Relaxed surfaces of SmCoSi2 (Cmcm)

Miller indices refer to the conventional cell with roughly a = 4.1 Å, b = 16.3 Å, c = 4.0 Å. A slab's termination, or an adsorbate's site, needn't be the most stable one. Unless it was free, the lattice is the bulk crystal's, which may come from another functional.

A (110) slab (4 Co, 8 Si and 4 Sm atoms), relaxed in r2SCAN:
16
Lattice="4.0135 0 0 0 8.3625 0 0 0 22.5473" pbc="T T F"
Sm 1.003 6.499 7.921
Si 3.01 4.26 8.191
Co 1.003 3.44 8.743
Si 1.003 1.198 8.885
Si 3.01 8.222 9.417
Co 3.01 6.004 9.857
Si 1.003 4.944 10.462
Sm 3.01 2.657 10.822
Sm 1.003 7.712 11.726
Si 3.01 5.425 12.085
Co 1.003 4.364 12.69
Si 1.003 2.147 13.13
Si 3.01 0.808 13.662
Co 3.01 6.929 13.805
Si 1.003 6.109 14.356
Sm 3.01 3.87 14.626

A (110) slab with H added as an adsorbate (8 Co, 1 H, 16 Si and 8 Sm atoms), relaxed in r2SCAN with the first 16 atoms held:
33
Lattice="8.027 0 0 0 8.3625 0 0 0 22.5473" pbc="T T F"
Sm 1.003 6.499 6.671
Sm 5.017 6.499 6.671
Si 3.01 4.26 6.941
Si 7.024 4.26 6.941
Co 1.003 3.44 7.493
Co 5.017 3.44 7.493
Si 1.003 1.198 7.635
Si 5.017 1.198 7.635
Si 3.01 8.222 8.167
Si 7.024 8.222 8.167
Co 3.01 6.004 8.607
Co 7.024 6.004 8.607
Si 1.003 4.944 9.212
Si 5.017 4.944 9.212
Sm 3.01 2.657 9.572
Sm 7.024 2.657 9.572
Sm 1.003 7.713 10.479
Sm 5.017 7.713 10.471
Si 2.996 5.424 10.831
Si 7.038 5.424 10.831
Co 1.004 4.357 11.413
Co 5.017 4.428 11.481
Si 1.003 2.135 11.879
Si 5.017 2.176 11.902
Si 3.023 0.792 12.392
Si 7.01 0.792 12.392
Co 3.009 6.899 12.57
Co 7.024 6.899 12.57
Si 5.016 6.133 13.129
Si 1.003 6.083 13.16
Sm 2.945 3.874 13.413
Sm 7.089 3.874 13.413
H 1.003 4.911 14.387

A (110) slab with H added as an adsorbate (8 Co, 1 H, 16 Si and 8 Sm atoms), relaxed in r2SCAN with the first 16 atoms held:
33
Lattice="8.027 0 0 0 8.3625 0 0 0 22.5473" pbc="T T F"
Sm 1.003 6.499 6.671
Sm 5.017 6.499 6.671
Si 3.01 4.26 6.941
Si 7.024 4.26 6.941
Co 1.003 3.44 7.493
Co 5.017 3.44 7.493
Si 1.003 1.198 7.635
Si 5.017 1.198 7.635
Si 3.01 8.222 8.167
Si 7.024 8.222 8.167
Co 3.01 6.004 8.607
Co 7.024 6.004 8.607
Si 1.003 4.944 9.212
Si 5.017 4.944 9.212
Sm 3.01 2.657 9.572
Sm 7.024 2.657 9.572
Sm 1.004 7.71 10.456
Sm 5.014 7.711 10.463
Si 3.012 5.433 10.86
Si 7.022 5.439 10.863
Co 1.02 4.342 11.417
Co 5.01 4.339 11.412
Si 1.013 2.13 11.863
Si 5.006 2.13 11.865
Si 3.011 0.794 12.407
Si 7.026 0.836 12.392
Co 3.004 6.922 12.63
Co 7.001 6.988 12.579
Si 0.928 6.053 12.971
Si 5.05 6.069 13.016
Sm 3.015 3.844 13.353
Sm 7.014 3.826 13.351
H 2.413 6.172 13.909

A (110) slab with N added as an adsorbate (8 Co, 1 N, 16 Si and 8 Sm atoms), relaxed in r2SCAN with the first 16 atoms held:
33
Lattice="8.027 0 0 0 8.3625 0 0 0 22.5473" pbc="T T F"
Sm 1.003 6.499 6.671
Sm 5.017 6.499 6.671
Si 3.01 4.26 6.941
Si 7.024 4.26 6.941
Co 1.003 3.44 7.493
Co 5.017 3.44 7.493
Si 1.003 1.198 7.635
Si 5.017 1.198 7.635
Si 3.01 8.222 8.167
Si 7.024 8.222 8.167
Co 3.01 6.004 8.607
Co 7.024 6.004 8.607
Si 1.003 4.944 9.212
Si 5.017 4.944 9.212
Sm 3.01 2.657 9.572
Sm 7.024 2.657 9.572
Sm 1.003 7.724 10.434
Sm 5.017 7.705 10.458
Si 2.954 5.428 10.825
Si 7.08 5.428 10.825
Co 1.003 4.313 11.465
Co 5.017 4.511 11.484
Si 1.003 2.054 11.784
Si 5.017 2.199 11.852
Si 3.032 0.794 12.388
Si 7.002 0.794 12.388
Co 3.111 6.92 12.516
Co 6.923 6.92 12.516
Si 1.003 6.256 13.046
Si 5.017 6.148 13.278
Sm 3.019 3.812 13.453
Sm 7.015 3.812 13.453
N 1.003 4.673 13.694

A (110) slab with N added as an adsorbate (8 Co, 1 N, 16 Si and 8 Sm atoms), relaxed in r2SCAN with the first 16 atoms held:
33
Lattice="8.027 0 0 0 8.3625 0 0 0 22.5473" pbc="T T F"
Sm 1.003 6.499 6.671
Sm 5.017 6.499 6.671
Si 3.01 4.26 6.941
Si 7.024 4.26 6.941
Co 1.003 3.44 7.493
Co 5.017 3.44 7.493
Si 1.003 1.198 7.635
Si 5.017 1.198 7.635
Si 3.01 8.222 8.167
Si 7.024 8.222 8.167
Co 3.01 6.004 8.607
Co 7.024 6.004 8.607
Si 1.003 4.944 9.212
Si 5.017 4.944 9.212
Sm 3.01 2.657 9.572
Sm 7.024 2.657 9.572
Sm 1.006 7.714 10.452
Sm 5.034 7.743 10.482
Si 3.003 5.397 10.741
Si 6.949 5.444 10.857
Co 4.945 4.371 11.454
Co 0.971 4.581 11.581
Si 5.111 2.116 11.875
Si 1.033 2.262 11.964
Si 7.085 0.829 12.375
Si 3.145 0.57 12.482
Co 3.224 6.721 12.496
Co 7.317 6.93 12.527
Si 5.295 6.115 13.066
N 2.189 1.801 13.232
Si 1.206 6.241 13.318
Sm 3.094 3.895 13.489
Sm 7.077 3.893 13.463

A (110) slab (8 Co, 16 Si and 8 Sm atoms), relaxed in r2SCAN with the first 16 atoms held:
32
Lattice="8.027 0 0 0 8.3625 0 0 0 22.5473" pbc="T T F"
Sm 1.003 6.499 6.671
Sm 5.017 6.499 6.671
Si 3.01 4.26 6.941
Si 7.024 4.26 6.941
Co 1.003 3.44 7.493
Co 5.017 3.44 7.493
Si 1.003 1.198 7.635
Si 5.017 1.198 7.635
Si 3.01 8.222 8.167
Si 7.024 8.222 8.167
Co 3.01 6.004 8.607
Co 7.024 6.004 8.607
Si 1.003 4.944 9.212
Si 5.017 4.944 9.212
Sm 3.01 2.657 9.572
Sm 7.024 2.657 9.572
Sm 1.003 7.711 10.475
Sm 5.017 7.711 10.476
Si 3.009 5.427 10.836
Si 7.024 5.427 10.836
Co 1.003 4.364 11.438
Co 5.017 4.367 11.439
Si 1.003 2.15 11.886
Si 5.017 2.152 11.886
Si 3.01 0.809 12.41
Si 7.024 0.809 12.41
Co 3.011 6.934 12.558
Co 7.023 6.934 12.558
Si 1.003 6.111 13.109
Si 5.017 6.111 13.114
Sm 3.011 3.879 13.381
Sm 7.023 3.879 13.381

A (110) slab with N added as an adsorbate (8 Co, 1 N, 16 Si and 8 Sm atoms), relaxed in r2SCAN with the first 16 atoms held:
33
Lattice="8.027 0 0 0 8.3625 0 0 0 22.5473" pbc="T T F"
Sm 1.003 6.499 6.671
Sm 5.017 6.499 6.671
Si 3.01 4.26 6.941
Si 7.024 4.26 6.941
Co 1.003 3.44 7.493
Co 5.017 3.44 7.493
Si 1.003 1.198 7.635
Si 5.017 1.198 7.635
Si 3.01 8.222 8.167
Si 7.024 8.222 8.167
Co 3.01 6.004 8.607
Co 7.024 6.004 8.607
Si 1.003 4.944 9.212
Si 5.017 4.944 9.212
Sm 3.01 2.657 9.572
Sm 7.024 2.657 9.572
Sm 4.892 7.665 10.392
Sm 0.841 7.801 10.563
Si 3.073 5.436 10.841
Si 7.045 5.397 10.809
Co 5.083 4.376 11.491
Co 1.12 4.509 11.471
N 7.723 1.525 11.816
Si 1.207 2.306 11.825
Si 4.773 2.085 11.955
Si 2.877 0.764 12.43
Si 6.527 0.506 12.526
Co 2.568 6.862 12.51
Co 6.582 6.704 12.566
Si 4.572 6.109 13.04
Sm 6.977 3.609 13.217
Si 0.609 6.089 13.155
Sm 2.889 3.891 13.496

A (110) slab with N added as an adsorbate (8 Co, 1 N, 16 Si and 8 Sm atoms), relaxed in r2SCAN with the first 16 atoms held:
33
Lattice="8.027 0 0 0 8.3625 0 0 0 22.5473" pbc="T T F"
Sm 1.003 6.499 6.671
Sm 5.017 6.499 6.671
Si 3.01 4.26 6.941
Si 7.024 4.26 6.941
Co 1.003 3.44 7.493
Co 5.017 3.44 7.493
Si 1.003 1.198 7.635
Si 5.017 1.198 7.635
Si 3.01 8.222 8.167
Si 7.024 8.222 8.167
Co 3.01 6.004 8.607
Co 7.024 6.004 8.607
Si 1.003 4.944 9.212
Si 5.017 4.944 9.212
Sm 3.01 2.657 9.572
Sm 7.024 2.657 9.572
Sm 4.993 7.733 10.445
Sm 0.99 7.713 10.502
Si 7.043 5.404 10.779
Si 3.074 5.428 10.875
Co 5.092 4.399 11.444
Co 1.034 4.476 11.429
Si 0.958 2.169 11.86
Si 4.971 2.167 11.951
Si 6.938 0.74 12.402
Si 2.948 0.817 12.419
Co 6.833 6.784 12.503
Co 2.754 6.924 12.542
Si 4.77 6.113 13.017
Si 0.832 6.216 13.439
Sm 2.79 3.914 13.58
Sm 7.039 3.873 13.556
N 0.877 4.794 14.403

A (110) slab (8 Co, 16 Si and 8 Sm atoms), relaxed in r2SCAN with the first 16 atoms held:
32
Lattice="8.027 0 0 0 8.3625 0 0 0 22.5473" pbc="T T F"
Sm 1.003 6.499 6.671
Sm 5.017 6.499 6.671
Si 3.01 4.26 6.941
Si 7.024 4.26 6.941
Co 1.003 3.44 7.493
Co 5.017 3.44 7.493
Si 1.003 1.198 7.635
Si 5.017 1.198 7.635
Si 3.01 8.222 8.167
Si 7.024 8.222 8.167
Co 3.01 6.004 8.607
Co 7.024 6.004 8.607
Si 1.003 4.944 9.212
Si 5.017 4.944 9.212
Sm 3.01 2.657 9.572
Sm 7.024 2.657 9.572
Sm 0.971 7.717 10.453
Sm 4.985 7.717 10.453
Si 3.059 5.425 10.829
Si 7.074 5.425 10.831
Co 1.072 4.408 11.469
Co 5.085 4.409 11.47
Si 0.934 2.154 11.899
Si 4.95 2.154 11.898
Si 2.901 0.782 12.401
Si 6.918 0.782 12.403
Co 2.686 6.892 12.516
Co 6.699 6.892 12.516
Si 0.693 6.13 13.099
Si 4.708 6.13 13.098
Sm 2.893 3.867 13.403
Sm 6.907 3.868 13.404
